Relaxed structures from a DFT study of a free-standing 0.57 nm diameter [111] nanowire of RhAl (Pm-3m); 10 atoms per repeat

They can include metastable forms, forms that only their symmetry keeps from distorting, and reference structures, such as a clean host or a free molecule. Many lattices were held, and may come from another functional.

A wire (5 Al and 5 Rh atoms), relaxed in PBEsol:
10
Lattice="5.157 0 0 0 16.1 0 0 -8.05 13.943" pbc="T F F"
Rh 0 4.025 6.02
Al 2.578 4.025 6.072
Al 0.833 1.729 6.228
Rh 3.442 1.786 6.247
Rh 1.715 6.264 6.247
Al 4.324 6.321 6.228
Rh 1.673 2.878 8.183
Al 4.313 2.894 8.154
Al 0.844 5.156 8.154
Rh 3.484 5.172 8.184

A wire (5 Al and 5 Rh atoms), relaxed in r2SCAN:
10
Lattice="5.157 0 0 0 16.1 0 0 -8.05 13.943" pbc="T F F"
Rh 0 4.025 6.004
Al 2.579 4.025 6.101
Al 0.835 1.735 6.236
Rh 3.436 1.774 6.235
Rh 1.721 6.276 6.234
Al 4.321 6.315 6.236
Al 4.305 2.898 8.126
Al 0.853 5.152 8.126
Rh 1.658 2.87 8.209
Rh 3.499 5.18 8.209
